Relaxed surfaces of Mg3Nb2O8 (C2/m)

Miller indices refer to the conventional cell with roughly a = 10.6 Å, b = 6.2 Å, c = 5.3 Å, beta = 111.3°. A slab's termination, or an adsorbate's site, needn't be the most stable one. Unless it was free, the lattice is the bulk crystal's, which may come from another functional.

A (010) slab with H2O added as an adsorbate (2 H, 9 Mg, 6 Nb and 25 O atoms), relaxed in r2SCAN with the first 10 atoms held:
42
Lattice="5.1729 0 0 -1.3218 9.7412 0 0 0 23.8694" pbc="T T F"
O 4.024 1.401 6.193
O -0.184 8.343 6.193
Mg 2.58 0.001 6.306
O 1.527 1.055 7.585
Nb -0.139 1.883 7.635
Nb 3.978 7.86 7.635
O 2.313 8.688 7.584
O 0.296 3.736 7.712
O 3.543 6.008 7.712
Mg 1.919 4.872 7.903
O 2.866 3.632 9.143
Mg 1.262 9.726 9.112
O 4.274 1.174 9.181
Mg 4.511 4.866 9.151
O 0.996 6.085 9.185
O -0.435 8.582 9.157
Mg 5.165 0.024 10.68
O 1.769 1.105 10.71
Nb 2.053 2.985 10.68
O 0.413 3.796 10.671
O 3.488 5.905 10.676
Nb 1.85 6.714 10.706
O 2.087 8.599 10.696
O -0.54 8.293 11.972
O 2.927 3.655 12.175
Mg -0.579 4.827 12.22
O 4.315 1.155 12.253
O 1.064 6.044 12.261
Mg 1.321 9.722 12.257
Mg 2.02 4.804 13.474
O 1.238 0.348 13.633
O 0.422 3.594 13.624
Nb 4.037 7.953 13.647
O 3.612 6.095 13.677
Nb -0.119 1.777 13.887
O 2.41 8.743 13.881
O 3.587 1.696 14.942
Mg 2.318 0.233 15.218
O -0.001 8.123 15.363
O 0.895 1.457 15.828
H 0.056 7.347 15.923
H 0.315 1.673 16.557

A (010) slab with H2O added as an adsorbate (2 H, 9 Mg, 6 Nb and 25 O atoms), relaxed in r2SCAN with the first 10 atoms held:
42
Lattice="5.1729 0 0 -1.3218 9.7412 0 0 0 23.8694" pbc="T T F"
O 4.024 1.401 6.193
O -0.184 8.343 6.193
Mg 2.58 0.001 6.306
O 1.527 1.055 7.585
Nb -0.139 1.883 7.635
Nb 3.978 7.86 7.635
O 2.313 8.688 7.584
O 0.296 3.736 7.712
O 3.543 6.008 7.712
Mg 1.919 4.872 7.903
Mg 2.583 0.004 9.115
O 4.278 1.176 9.178
O 2.852 3.652 9.156
Mg 4.503 4.871 9.15
O 0.978 6.093 9.151
O -0.432 8.567 9.175
Mg 0.001 0.001 10.687
O 1.753 1.125 10.685
Nb 2.009 3 10.675
O 0.357 3.796 10.682
O 3.46 5.95 10.677
Nb 1.813 6.749 10.672
O 2.094 8.623 10.695
O 4.293 1.18 12.215
O 2.844 3.657 12.194
Mg 4.491 4.872 12.208
O 0.965 6.097 12.189
O -0.45 8.592 12.196
Mg 1.268 9.735 12.292
Mg 1.905 4.886 13.439
O 3.52 5.998 13.645
Nb -0.078 1.875 13.73
O 0.297 3.737 13.659
Nb 3.943 7.862 13.722
O 1.608 1.112 13.754
O 2.298 8.728 13.837
O -0.2 8.315 15.133
Mg 2.555 0.055 15.175
O 4.216 1.359 15.273
H 0.519 1 16.369
O 1.442 0.914 16.715
H 1.692 1.788 17.024

A (010) slab with H2O added as an adsorbate (2 H, 9 Mg, 6 Nb and 25 O atoms), relaxed in r2SCAN with the first 10 atoms held:
42
Lattice="5.1729 0 0 -1.3218 9.7412 0 0 0 23.8694" pbc="T T F"
O 4.024 1.401 6.193
O -0.184 8.343 6.193
Mg 2.58 0.001 6.306
O 1.527 1.055 7.585
Nb -0.139 1.883 7.635
Nb 3.978 7.86 7.635
O 2.313 8.688 7.584
O 0.296 3.736 7.712
O 3.543 6.008 7.712
Mg 1.919 4.872 7.903
Mg 1.26 9.732 9.112
O 4.271 1.169 9.171
O 2.855 3.655 9.16
Mg 4.509 4.871 9.153
O 0.999 6.079 9.191
O -0.432 8.565 9.173
O 1.739 1.12 10.686
Nb 2.013 3.001 10.68
O 0.362 3.79 10.678
O 3.505 5.951 10.68
Nb 1.843 6.721 10.716
O 2.098 8.605 10.698
Mg 3.845 9.735 10.666
O 4.246 1.185 12.155
O 2.846 3.658 12.196
Mg -0.66 4.897 12.195
O 1.04 6.055 12.247
O -0.421 8.573 12.19
Mg 1.251 9.74 12.241
O 0.226 3.712 13.622
Mg 1.951 4.792 13.588
O 3.58 6.067 13.636
Nb -0.201 1.888 13.702
Nb 3.988 7.901 13.741
O 1.45 1.05 13.801
O 2.336 8.773 13.807
Mg 2.544 0.024 15.069
O 3.878 1.542 15.169
O -0.174 8.349 15.201
O 2.738 4.036 15.34
H 3.036 3.09 15.368
H 3.56 4.541 15.403

A (010) slab (9 Mg, 6 Nb and 24 O atoms), relaxed in r2SCAN with the first 10 atoms held:
39
Lattice="5.1729 0 0 -1.3218 9.7412 0 0 0 23.8694" pbc="T T F"
O 4.024 1.401 6.193
O -0.184 8.343 6.193
Mg 2.58 0.001 6.306
O 1.527 1.055 7.585
Nb -0.139 1.883 7.635
Nb 3.978 7.86 7.635
O 2.313 8.688 7.584
O 0.296 3.736 7.712
O 3.543 6.008 7.712
Mg 1.919 4.872 7.903
Mg 2.581 0.001 9.109
O 4.274 1.176 9.175
O 2.853 3.654 9.162
Mg 4.506 4.872 9.153
O 0.985 6.089 9.163
O -0.434 8.568 9.174
Mg 5.168 0.001 10.683
O 1.746 1.123 10.684
Nb 2.016 2.999 10.683
O 0.367 3.795 10.684
O 3.474 5.947 10.684
Nb 1.825 6.743 10.684
O 2.095 8.619 10.684
O 4.275 1.174 12.193
O 2.855 3.652 12.204
Mg 4.507 4.87 12.214
O 0.986 6.088 12.204
O -0.434 8.566 12.192
Mg 2.582 0 12.257
Mg 1.921 4.869 13.462
Nb -0.136 1.882 13.732
O 0.297 3.735 13.656
O 3.544 6.006 13.656
Nb 3.979 7.858 13.731
O 1.529 1.055 13.782
O 2.313 8.686 13.782
Mg 2.582 -0.001 15.061
O 4.026 1.398 15.174
O -0.183 8.341 15.173
